Relaxed structures from a DFT study of these cases:
- a Ge dangling bond (backed by three O) with added H near the interface of nitrided GeO2 on Ge(001)
- a Ge dangling bond (backed by three O) near the interface of nitrided GeO2 on Ge(001)

They can include metastable forms and reference structures, such as a clean host or a free molecule. Learned potentials proposed many of the starting structures, and made any amorphous part.

A periodic cell (Ge125H5N8O56, charge -1), relaxed in r2SCAN:
194
Lattice="11.3532 0 0 0 11.3532 0 0.4159 -0.037 28.0251" pbc="T T T"
O 0.006 6.384 0.143
O 5.662 5.53 0.24
O 5.532 11.345 0.165
Ge 6.947 6.627 0.829
Ge 4.5 10.022 0.782
Ge 1.218 0.969 0.862
Ge 1.464 7.099 0.918
Ge 10.678 10.579 0.938
Ge 9.565 3.565 1.016
Ge 4.472 4.447 1.01
Ge 7.724 1.91 1.189
Ge 5.874 8.479 2.117
Ge 0.165 2.741 2.215
Ge 8.654 5.546 2.207
Ge 8.822 0.06 2.31
Ge 5.822 2.863 2.345
Ge 2.905 5.708 2.346
Ge 0.217 8.706 2.252
Ge 2.966 11.276 2.254
Ge 10.099 7.11 3.528
Ge 7.331 9.887 3.564
Ge 4.399 1.37 3.651
Ge 1.545 4.188 3.664
Ge 4.415 7.152 3.659
Ge 10.161 1.428 3.814
Ge 7.24 4.278 3.78
Ge 1.639 9.922 3.801
Ge 0.135 5.669 5.022
Ge 8.699 8.478 5.04
Ge 5.878 11.298 5.017
Ge 2.985 2.791 5.09
Ge 5.82 5.726 5.119
Ge 0.209 -0.006 5.185
Ge 8.687 2.846 5.156
Ge 3.05 8.502 5.165
Ge 7.266 1.37 6.495
Ge 4.406 4.243 6.493
Ge 10.104 4.286 6.529
Ge 1.588 7.036 6.492
Ge 7.267 7.123 6.521
Ge 4.478 9.933 6.531
Ge 10.11 9.892 6.512
Ge 1.603 1.414 6.583
Ge 5.837 2.808 7.891
Ge 2.999 5.639 7.945
Ge 8.684 5.696 7.927
Ge 0.184 8.467 7.911
Ge 3.039 11.332 7.945
Ge 8.69 11.323 7.93
Ge 0.164 2.851 7.958
Ge 5.862 8.514 7.971
Ge 4.438 1.402 9.345
Ge 7.253 4.253 9.298
Ge 1.621 9.872 9.336
Ge 10.093 1.411 9.374
Ge 1.592 4.234 9.388
Ge 4.423 7.069 9.379
Ge 10.117 7.087 9.353
Ge 7.29 9.926 9.375
Ge 0.193 11.287 10.732
Ge 5.855 -0.005 10.757
Ge 3.019 2.791 10.775
Ge 8.643 2.876 10.755
Ge 5.86 5.632 10.773
Ge 0.177 5.679 10.774
Ge 3.013 8.482 10.828
Ge 8.704 8.494 10.773
Ge 1.621 1.318 12.162
Ge 7.199 1.47 12.166
Ge 4.442 4.198 12.192
Ge 10.067 4.31 12.175
Ge 7.292 7.067 12.188
Ge 4.489 9.919 12.211
Ge 10.138 9.886 12.185
Ge 1.576 7.048 12.255
Ge 8.679 0.048 13.442
Ge 11.475 2.771 13.425
Ge 3.038 5.581 13.607
Ge 5.91 8.477 13.626
Ge 5.772 2.791 13.716
Ge 8.696 5.741 13.697
Ge 11.481 8.444 13.697
Ge 3.085 11.317 13.652
Ge 10.053 1.434 14.877
Ge 1.527 4.076 14.861
Ge 7.362 10.022 14.92
Ge 7.284 4.223 15.018
Ge 4.466 7.032 15.005
Ge 1.65 9.87 15.003
Ge 4.383 1.352 15.264
Ge 9.994 7.188 15.305
Ge 11.566 0.061 16.173
Ge 0.341 5.668 16.245
Ge 8.723 2.833 16.361
Ge 6.016 5.773 16.418
Ge 2.767 8.117 16.363
Ge 2.518 2.526 16.523
Ge 9.056 9.251 16.523
Ge 5.976 11.25 16.518
O 1.696 6.741 16.551
O 7.21 7.025 16.903
N 1.21 1.313 17.204
H 9.655 3.673 17.225
N 10.466 10.282 17.199
O 4.955 10.102 17.424
Ge 7.236 1.568 17.808
O 11.532 4.713 17.757
O 5.707 2.476 18.027
N 2.955 3.599 18.012
O 5.375 5.248 17.984
O 3.177 8.196 18.073
N 8.071 9.378 18.115
Ge 7.317 7.764 18.512
Ge 4.689 3.763 18.615
Ge 4.544 9.008 18.74
Ge 11.113 9.584 18.806
O 1.386 10.228 18.788
Ge 1.554 0.625 18.853
Ge 1.538 4.426 18.856
O 11.223 7.848 18.897
O 3.232 0.926 19.219
O 5.735 7.83 19.205
N 8.208 1.118 19.347
O 8.393 6.805 19.451
Ge 8.431 10.603 19.504
O 1.876 5.968 19.569
O 8.56 4.011 19.849
O 10.035 10.169 20.071
O 0.452 0.914 20.167
O 0.937 3.548 20.225
Ge 0.513 6.86 20.228
O 4.157 9.726 20.265
O 4.822 3.776 20.36
Ge 3.928 0.045 20.573
Ge 8.856 5.591 20.59
O 7.178 10.072 20.58
Ge 8.474 2.435 20.669
O 5.428 0.892 20.795
O 10.564 5.839 20.857
Ge 11.657 2.291 21.223
Ge 5.413 2.525 21.446
O 1.204 7.829 21.457
O 9.949 2.349 21.628
O 7.121 2.684 21.801
O 2.891 0.164 21.944
O 7.921 5.709 22.073
Ge 7.208 9.996 22.328
O 8.11 8.504 22.57
O 1.243 2.25 22.711
O 4.26 2.548 22.777
H 5.812 10.049 22.894
O 8.233 11.317 22.906
Ge 2.822 1.537 23.036
O 5.588 7.325 22.964
O 2.042 5.578 23.093
Ge 7.317 7.035 23.052
Ge 1.311 7.478 23.192
O 0.54 9.195 23.561
H 11.451 6.811 23.835
O 2.906 8.071 23.77
Ge 4.399 7.335 24.267
Ge 8.535 0.107 24.633
O 3.008 0.745 24.572
Ge 2.617 5.063 24.627
O 7.62 6.843 24.74
O 9.242 1.688 24.949
O 4.257 5.693 24.865
Ge 11.122 9.592 25.024
O 2.798 3.364 25.131
O 9.403 10.02 25.114
O 6.917 -0.028 25.364
H 6.935 4.102 25.647
O 4.923 8.327 25.648
O 11.707 11.183 25.58
O 10.195 5.803 25.723
N 7.922 4.234 25.834
Ge 2.036 0.094 25.869
O 1.654 5.827 25.883
Ge 8.471 5.939 25.94
O 5.114 1.968 26.233
Ge 8.853 2.761 26.302
O 11.357 8.34 26.262
O 2.564 9.854 26.316
Ge 11.569 6.606 26.423
Ge 3.502 2.613 26.574
Ge 6.382 0.877 26.766
Ge 3.864 8.865 26.938
N 2.334 1.319 27.187
O 10.236 3.321 27.258
N 7.841 1.72 27.404
O 8.222 6.959 27.359
H 10.522 10.098 27.633
O 3.05 7.491 27.688
O 3.727 3.808 27.833

A periodic cell (Ge125H5N8O56, net moment 1 μB), relaxed in r2SCAN:
194
Lattice="11.3532 0 0 0 11.3532 0 0.4159 -0.037 28.0251" pbc="T T T"
O 5.683 11.163 0.171
O 5.758 5.313 0.258
O 3.914 2.856 0.568
Ge 4.521 9.912 0.692
Ge 7.003 6.484 0.823
Ge 1.5 7.091 0.844
Ge 1.212 0.828 0.971
Ge 9.612 3.52 1.028
Ge 10.675 10.487 1.002
Ge 7.762 1.897 1.218
Ge 4.695 4.297 1.29
Ge 5.893 8.372 2.057
Ge 0.197 2.677 2.229
Ge 8.828 0.022 2.326
Ge 8.717 5.48 2.251
Ge 2.966 5.674 2.258
Ge 0.234 8.608 2.281
Ge 3.041 11.193 2.255
Ge 6.029 2.83 2.629
Ge 7.327 9.83 3.531
Ge 1.589 4.169 3.618
Ge 4.461 7.084 3.643
Ge 10.13 7.051 3.568
Ge 4.456 1.303 3.681
Ge 10.193 1.379 3.831
Ge 1.708 9.837 3.794
Ge 7.425 4.264 3.95
Ge 0.192 5.623 5.028
Ge 8.714 8.454 5.028
Ge 5.91 11.232 5.037
Ge 3.023 2.767 5.063
Ge 5.875 5.697 5.144
Ge 3.108 8.435 5.17
Ge 0.266 11.29 5.162
Ge 8.814 2.792 5.265
Ge 7.298 1.33 6.504
Ge 4.439 4.213 6.485
Ge 1.627 7.001 6.495
Ge 7.299 7.118 6.535
Ge 4.51 9.89 6.543
Ge 10.138 9.871 6.493
Ge 1.636 1.393 6.558
Ge 10.2 4.266 6.586
Ge 5.868 2.786 7.881
Ge 3.038 5.616 7.943
Ge 8.727 5.688 7.924
Ge 0.212 8.452 7.89
Ge 3.07 11.32 7.927
Ge 8.728 11.303 7.929
Ge 0.237 2.825 7.984
Ge 5.896 8.501 7.987
Ge 4.459 1.397 9.334
Ge 7.274 4.252 9.277
Ge 10.147 7.093 9.345
Ge 1.634 9.876 9.313
Ge 10.119 1.409 9.365
Ge 1.641 4.228 9.399
Ge 4.447 7.066 9.373
Ge 7.315 9.927 9.373
Ge 5.878 0.005 10.745
Ge 8.666 2.888 10.732
Ge 0.209 11.292 10.716
Ge 3.059 2.796 10.777
Ge 5.886 5.638 10.755
Ge 0.212 5.69 10.755
Ge 3.03 8.495 10.803
Ge 8.725 8.501 10.758
Ge 1.631 1.335 12.136
Ge 7.212 1.497 12.141
Ge 10.079 4.343 12.141
Ge 4.464 4.229 12.179
Ge 1.597 7.073 12.235
Ge 7.309 7.084 12.166
Ge 4.494 9.942 12.188
Ge 10.135 9.911 12.164
Ge 8.676 0.078 13.427
Ge 11.48 2.802 13.375
Ge 3.09 -0.002 13.627
Ge 3.063 5.62 13.595
Ge 5.913 8.497 13.59
Ge 11.478 8.473 13.649
Ge 5.8 2.838 13.684
Ge 8.721 5.783 13.675
Ge 10.042 1.5 14.833
Ge 1.509 4.13 14.806
Ge 1.619 9.913 14.946
Ge 7.321 10.062 14.893
Ge 7.299 4.28 14.989
Ge 4.484 7.083 15.005
Ge 4.378 1.433 15.205
Ge 9.992 7.265 15.283
Ge 11.556 0.135 16.109
Ge 0.33 5.726 16.193
Ge 8.728 2.895 16.343
Ge 2.724 8.169 16.29
Ge 6.053 5.828 16.409
Ge 5.937 -0.013 16.464
Ge 2.517 2.614 16.465
O 1.746 6.725 16.499
Ge 9.02 9.339 16.497
O 7.299 7.012 16.946
N 1.25 1.362 17.126
H 9.667 3.722 17.211
N 10.4 10.432 17.155
O 4.821 10.387 17.482
O 11.528 4.793 17.727
Ge 7.204 1.635 17.753
O 5.649 2.481 18.046
N 2.943 3.692 17.961
O 5.412 5.282 17.967
O 3.033 8.386 18.005
N 8.01 9.476 18.083
Ge 7.241 7.874 18.493
Ge 4.672 3.822 18.574
O 11.1 7.965 18.624
Ge 4.42 9.163 18.668
Ge 11.041 9.715 18.74
Ge 1.45 0.759 18.819
Ge 1.547 4.549 18.813
O 1.308 10.363 18.831
O 5.592 7.94 19.006
N 8.109 1.189 19.334
O 3.021 1.118 19.48
O 1.838 6.125 19.517
Ge 8.364 10.681 19.492
O 8.123 7.043 19.713
O 8.367 4.129 19.757
O 11.503 1.162 19.914
Ge 0.394 7.014 19.967
O 9.968 10.219 20.043
O 1.057 3.691 20.248
O 4.024 9.78 20.245
O 4.75 3.855 20.323
Ge 8.783 5.671 20.524
O 10.514 5.881 20.496
Ge 8.335 2.556 20.601
O 7.14 10.112 20.592
Ge 3.795 0.07 20.66
O 5.301 0.917 20.863
O 0.965 8.271 21.043
Ge 11.514 2.463 21.069
Ge 5.29 2.588 21.407
O 9.831 2.601 21.538
O 7.001 2.755 21.767
O 2.87 0.083 22.144
O 8.106 5.707 22.148
Ge 7.215 10.004 22.333
O 1.075 2.257 22.554
O 8.144 8.536 22.611
O 4.076 2.659 22.698
Ge 1.306 7.97 22.73
O 5.659 7.268 22.817
Ge 2.659 1.623 22.949
O 0.556 6.404 22.89
H 5.829 10.047 22.927
O 8.252 11.321 22.917
Ge 7.387 7.032 23.041
O 3.005 8.054 23.13
O 0.468 9.282 23.532
H 0.678 6.032 23.774
Ge 4.313 7.224 23.938
O 4.075 5.509 24.211
Ge 8.566 0.065 24.638
O 2.625 1.388 24.667
O 7.592 6.826 24.748
Ge 2.683 4.684 24.909
O 9.311 1.603 25.022
Ge 11.139 9.603 25.09
O 9.436 9.966 25.109
H 7.086 4.074 25.292
O 1.626 6.069 25.33
O 6.991 11.228 25.411
O 4.731 7.99 25.471
N 8.025 4.192 25.649
O 10.264 5.895 25.577
O 2.952 10.036 25.713
O 0.412 11.139 25.66
Ge 2.086 0.193 25.835
Ge 8.534 5.898 25.867
O 5.031 1.632 26.165
O 11.491 8.343 26.248
Ge 8.854 2.738 26.305
Ge 11.65 6.6 26.349
O 3.236 3.967 26.425
Ge 3.85 8.88 26.708
Ge 6.432 0.779 26.803
Ge 3.697 2.394 27.032
O 10.209 3.379 27.247
N 2.357 1.187 27.318
N 7.782 1.788 27.435
O 8.317 6.798 27.365
O 2.739 7.718 27.45
H 10.535 10.027 27.682
O 0.594 6.15 28.018

A periodic cell (Ge125H5N8O56, charge +1), relaxed in r2SCAN:
194
Lattice="11.3532 0 0 0 11.3532 0 0.4159 -0.037 28.0251" pbc="T T T"
O 5.427 0.088 0.09
O 5.715 5.513 0.2
Ge 1.564 7.017 0.7
Ge 6.993 6.612 0.813
Ge 4.492 10.077 0.772
Ge 1.211 0.967 0.926
Ge 9.572 3.586 1
Ge 10.68 10.593 0.955
Ge 4.569 4.451 1.08
Ge 7.75 1.915 1.166
Ge 5.908 8.504 2.058
Ge 0.218 8.599 2.089
Ge 0.166 2.77 2.214
Ge 8.651 5.529 2.236
Ge 8.833 0.073 2.322
Ge 2.965 5.745 2.315
Ge 2.964 11.276 2.28
Ge 5.875 2.836 2.374
Ge 10.118 7.092 3.503
Ge 1.57 4.221 3.628
Ge 4.445 7.198 3.637
Ge 7.339 9.9 3.551
Ge 4.413 1.368 3.66
Ge 1.614 9.839 3.718
Ge 10.166 1.451 3.815
Ge 7.256 4.262 3.811
Ge 0.156 5.671 5.009
Ge 8.717 8.48 5.01
Ge 5.887 11.295 5.02
Ge 2.995 2.807 5.067
Ge 5.824 5.735 5.102
Ge 3.05 8.505 5.146
Ge 0.213 11.309 5.126
Ge 8.704 2.846 5.183
Ge 1.611 1.391 6.531
Ge 7.274 1.364 6.499
Ge 4.415 4.248 6.481
Ge 10.129 4.289 6.528
Ge 1.603 7.033 6.483
Ge 7.286 7.121 6.498
Ge 4.477 9.934 6.519
Ge 10.119 9.889 6.494
Ge 0.182 2.827 7.93
Ge 5.843 2.808 7.882
Ge 3.007 5.634 7.936
Ge 8.697 5.696 7.917
Ge 0.194 8.465 7.897
Ge 5.87 8.508 7.946
Ge 3.044 11.335 7.928
Ge 8.701 11.314 7.921
Ge 4.443 1.399 9.335
Ge 7.264 4.249 9.286
Ge 10.129 7.084 9.345
Ge 1.628 9.872 9.324
Ge 10.106 1.403 9.359
Ge 1.603 4.215 9.366
Ge 4.436 7.064 9.363
Ge 7.294 9.916 9.356
Ge 5.864 -0.014 10.74
Ge 8.656 2.868 10.74
Ge 0.198 11.281 10.725
Ge 3.024 2.784 10.765
Ge 5.869 5.628 10.758
Ge 0.189 5.66 10.754
Ge 3.025 8.477 10.812
Ge 8.706 8.489 10.759
Ge 7.213 1.457 12.148
Ge 1.624 1.315 12.154
Ge 4.447 4.195 12.175
Ge 10.081 4.298 12.165
Ge 1.588 7.033 12.235
Ge 7.301 7.059 12.175
Ge 4.499 9.912 12.2
Ge 10.135 9.879 12.175
Ge 8.681 0.038 13.446
Ge 11.475 2.756 13.43
Ge 3.048 5.57 13.603
Ge 5.916 8.462 13.617
Ge 3.09 11.31 13.635
Ge 5.786 2.786 13.682
Ge 8.712 5.735 13.678
Ge 11.48 8.422 13.667
Ge 10.056 1.416 14.893
Ge 1.532 4.064 14.861
Ge 7.377 9.992 14.924
Ge 7.299 4.214 14.984
Ge 4.482 7.014 15.01
Ge 1.649 9.846 14.962
Ge 4.403 1.352 15.227
Ge 10.012 7.167 15.3
Ge 11.584 0.026 16.166
Ge 0.351 5.644 16.266
Ge 2.75 8.096 16.327
Ge 8.731 2.848 16.359
Ge 6.055 5.754 16.409
Ge 2.544 2.517 16.502
Ge 9.085 9.228 16.534
Ge 5.988 11.261 16.488
O 1.68 6.736 16.622
O 7.293 6.95 16.94
N 1.278 1.258 17.174
H 9.655 3.701 17.221
N 10.507 10.246 17.233
O 4.931 10.277 17.538
Ge 7.232 1.571 17.779
O 11.549 4.725 17.82
N 2.969 3.609 17.996
O 5.442 5.199 17.98
O 3.144 8.271 18.034
N 8.074 9.366 18.118
O 5.68 2.385 18.152
Ge 7.316 7.756 18.514
Ge 4.699 3.748 18.602
Ge 4.527 9.04 18.706
Ge 1.501 0.652 18.862
Ge 1.58 4.436 18.876
Ge 11.108 9.594 18.868
O 11.227 7.857 19.045
O 1.373 10.252 18.956
O 5.699 7.831 19.124
N 8.157 1.097 19.345
O 3.101 1.017 19.451
Ge 8.407 10.592 19.504
O 8.33 6.894 19.616
O 1.889 5.975 19.663
O 8.394 4.012 19.802
O 11.566 1.052 19.974
O 9.998 10.161 20.113
O 1.127 3.557 20.326
Ge 0.458 6.766 20.286
O 4.101 9.668 20.272
O 4.761 3.792 20.363
Ge 8.374 2.434 20.635
Ge 8.802 5.542 20.575
O 7.17 10.048 20.605
Ge 3.849 11.318 20.639
O 10.535 5.672 20.791
O 5.34 0.819 20.915
Ge 11.553 2.339 21.14
Ge 5.322 2.499 21.41
O 9.864 2.485 21.584
O 1.006 7.599 21.713
O 7.027 2.661 21.791
O 2.872 -0.022 22.084
O 8.004 5.655 22.145
H 2.865 4.486 22.341
Ge 7.268 9.977 22.341
O 1.095 2.103 22.644
O 8.204 8.5 22.606
O 4.048 2.611 22.665
O 2.272 5.02 22.89
O 5.665 7.29 22.883
O 8.298 11.3 22.917
Ge 2.699 1.48 22.957
Ge 7.406 7.024 23.04
H 5.898 10.014 22.971
Ge 1.456 7.763 23.35
O 3.126 8.157 23.466
O 11.629 8.938 23.82
Ge 4.561 7.46 24.215
Ge 8.488 0.171 24.642
O 2.892 1.051 24.625
Ge 2.7 5.088 24.575
O 1.399 6.458 24.799
O 7.518 6.862 24.764
O 4.224 5.852 24.871
O 9.292 1.691 24.964
O 9.309 10.071 25.24
O 6.846 0.11 25.306
Ge 10.999 9.667 25.277
H 7 4.128 25.441
O 2.542 3.656 25.511
O 10.195 5.985 25.452
O 11.72 11.238 25.526
O 5.003 8.466 25.572
N 7.98 4.248 25.666
Ge 2.05 0.167 25.871
Ge 8.48 5.95 25.881
O 2.638 9.89 26.037
O 5.056 2.104 26.181
Ge 11.553 6.715 26.218
Ge 8.855 2.798 26.277
O 11.332 8.425 26.49
Ge 6.324 0.998 26.731
Ge 3.462 2.664 26.702
Ge 3.89 8.956 26.867
N 2.344 1.308 27.244
O 10.203 3.447 27.217
N 7.801 1.802 27.377
O 8.367 6.874 27.367
O 3.013 7.507 27.369
H 10.45 10.343 27.623
O 0.815 6.016 27.685
O 3.732 3.779 28.002

A periodic cell (Ge125H5N8O56, net moment 1 μB), relaxed in r2SCAN:
194
Lattice="11.3532 0 0 0 11.3532 0 0.4159 -0.037 28.0251" pbc="T T T"
O 3.325 3.777 0.009
O 5.521 11.341 0.134
O 5.694 5.51 0.25
Ge 4.495 10.013 0.749
Ge 6.982 6.609 0.843
Ge 1.524 7.051 0.847
Ge 1.219 0.928 0.938
Ge 9.591 3.57 1.019
Ge 10.676 10.564 0.98
Ge 4.548 4.447 1.117
Ge 7.762 1.907 1.194
Ge 5.889 8.478 2.095
Ge 0.18 2.744 2.231
Ge 8.667 5.526 2.238
Ge 0.228 8.642 2.205
Ge 8.834 0.061 2.343
Ge 2.985 11.244 2.28
Ge 5.878 2.838 2.394
Ge 2.945 5.728 2.374
Ge 10.116 7.09 3.537
Ge 7.331 9.887 3.567
Ge 4.417 1.355 3.666
Ge 1.564 4.196 3.668
Ge 4.441 7.177 3.677
Ge 10.174 1.437 3.834
Ge 7.27 4.264 3.822
Ge 1.641 9.869 3.785
Ge 0.152 5.663 5.037
Ge 8.71 8.477 5.034
Ge 5.888 11.291 5.036
Ge 2.999 2.789 5.09
Ge 5.835 5.727 5.128
Ge 8.711 2.843 5.195
Ge 3.061 8.499 5.186
Ge 0.222 11.326 5.17
Ge 7.275 1.367 6.511
Ge 4.416 4.244 6.498
Ge 1.6 7.031 6.506
Ge 7.283 7.124 6.524
Ge 4.483 9.937 6.546
Ge 10.117 9.892 6.511
Ge 1.613 1.402 6.572
Ge 10.124 4.288 6.551
Ge 5.845 2.811 7.898
Ge 8.695 5.702 7.937
Ge 0.191 8.47 7.912
Ge 8.7 11.321 7.937
Ge 0.181 2.841 7.96
Ge 3.009 5.636 7.955
Ge 5.871 8.514 7.973
Ge 3.046 11.339 7.953
Ge 7.256 4.261 9.302
Ge 1.623 9.88 9.339
Ge 4.441 1.41 9.352
Ge 10.101 1.414 9.377
Ge 1.601 4.23 9.391
Ge 4.432 7.074 9.382
Ge 10.126 7.096 9.359
Ge 7.294 9.928 9.376
Ge 0.195 11.293 10.736
Ge 5.859 0 10.755
Ge 3.024 2.798 10.784
Ge 8.65 2.885 10.752
Ge 5.863 5.64 10.779
Ge 0.189 5.684 10.771
Ge 3.018 8.49 10.827
Ge 8.705 8.5 10.774
Ge 1.62 1.328 12.166
Ge 7.202 1.479 12.156
Ge 4.438 4.214 12.197
Ge 10.071 4.325 12.17
Ge 7.297 7.075 12.191
Ge 4.489 9.93 12.211
Ge 10.135 9.893 12.184
Ge 1.586 7.054 12.256
Ge 8.677 0.061 13.437
Ge 11.472 2.787 13.42
Ge 3.041 5.594 13.627
Ge 5.908 8.485 13.622
Ge 5.778 2.805 13.7
Ge 8.707 5.756 13.699
Ge 11.476 8.444 13.683
Ge 3.083 11.328 13.654
Ge 10.041 1.46 14.867
Ge 1.503 4.1 14.868
Ge 7.349 10.039 14.909
Ge 7.286 4.236 15.002
Ge 4.479 7.049 15.024
Ge 1.633 9.874 14.983
Ge 4.38 1.388 15.246
Ge 9.995 7.209 15.316
Ge 11.56 0.086 16.141
Ge 0.324 5.675 16.285
Ge 2.738 8.12 16.34
Ge 8.714 2.854 16.364
Ge 6.042 5.778 16.426
Ge 2.515 2.565 16.512
Ge 9.044 9.281 16.51
Ge 5.962 11.283 16.491
O 1.723 6.703 16.555
O 7.304 6.952 16.946
N 1.238 1.317 17.166
H 9.645 3.692 17.233
N 10.439 10.343 17.184
O 4.899 10.192 17.423
Ge 7.217 1.583 17.801
O 11.526 4.752 17.834
N 2.939 3.629 18.021
O 5.407 5.223 17.986
O 5.674 2.432 18.126
O 3.115 8.255 18.053
N 8.051 9.403 18.103
Ge 7.318 7.782 18.512
Ge 4.673 3.769 18.618
Ge 4.516 9.034 18.684
Ge 1.509 0.666 18.833
O 11.174 7.877 18.759
Ge 11.083 9.628 18.773
O 1.356 10.269 18.831
Ge 1.549 4.464 18.907
O 5.69 7.828 19.092
O 3.142 0.993 19.352
N 8.165 1.132 19.358
Ge 8.41 10.618 19.502
O 1.872 6.024 19.629
O 8.322 6.931 19.622
O 8.496 4.061 19.841
O 11.627 1.046 20.003
Ge 0.461 6.948 20.122
O 10.011 10.164 20.064
O 4.149 9.703 20.238
O 1.098 3.594 20.363
O 4.744 3.8 20.374
Ge 3.878 -0.003 20.597
Ge 8.859 5.616 20.602
O 7.179 10.056 20.594
Ge 8.402 2.474 20.655
O 10.584 5.866 20.784
O 5.364 0.86 20.863
Ge 11.586 2.326 21.18
O 1.029 8.121 21.268
Ge 5.328 2.519 21.429
O 9.889 2.452 21.607
O 7.037 2.711 21.784
O 2.878 -0.004 22.012
O 8.052 5.699 22.163
Ge 7.247 9.993 22.338
H 2.595 4.434 22.425
O 8.191 8.529 22.62
O 1.123 2.07 22.677
O 4.075 2.567 22.697
O 8.257 -0.015 22.897
O 5.675 7.32 22.873
H 5.863 10.033 22.935
Ge 2.727 1.434 22.991
O 2.015 4.911 23.032
Ge 1.306 7.859 23.012
Ge 7.4 7.048 23.07
O 3.052 8.124 23.298
O 0.428 9.302 23.625
Ge 4.421 7.396 24.095
Ge 8.508 0.167 24.624
O 2.941 0.864 24.611
Ge 2.642 5.014 24.663
O 4.231 5.735 24.657
O 7.585 6.867 24.778
O 9.259 1.719 24.945
Ge 11.053 9.672 25.153
O 9.35 10.077 25.171
O 6.882 0.052 25.328
O 1.583 6.252 25.306
O 2.691 3.474 25.461
O 4.868 8.341 25.517
H 6.963 4.128 25.609
O 10.215 5.881 25.6
O 11.697 11.237 25.652
N 7.949 4.251 25.804
Ge 2.045 0.111 25.906
Ge 8.496 5.952 25.93
O 2.567 9.821 26.149
O 5.114 2.021 26.261
Ge 8.865 2.783 26.306
Ge 11.585 6.653 26.33
O 11.315 8.386 26.323
Ge 3.519 2.594 26.745
Ge 6.384 0.914 26.772
Ge 3.86 8.866 26.862
O 10.241 3.377 27.248
N 2.391 1.246 27.276
N 7.857 1.734 27.405
O 8.302 6.922 27.387
O 3.048 7.46 27.559
H 10.48 10.166 27.668
O 0.612 6.169 27.977
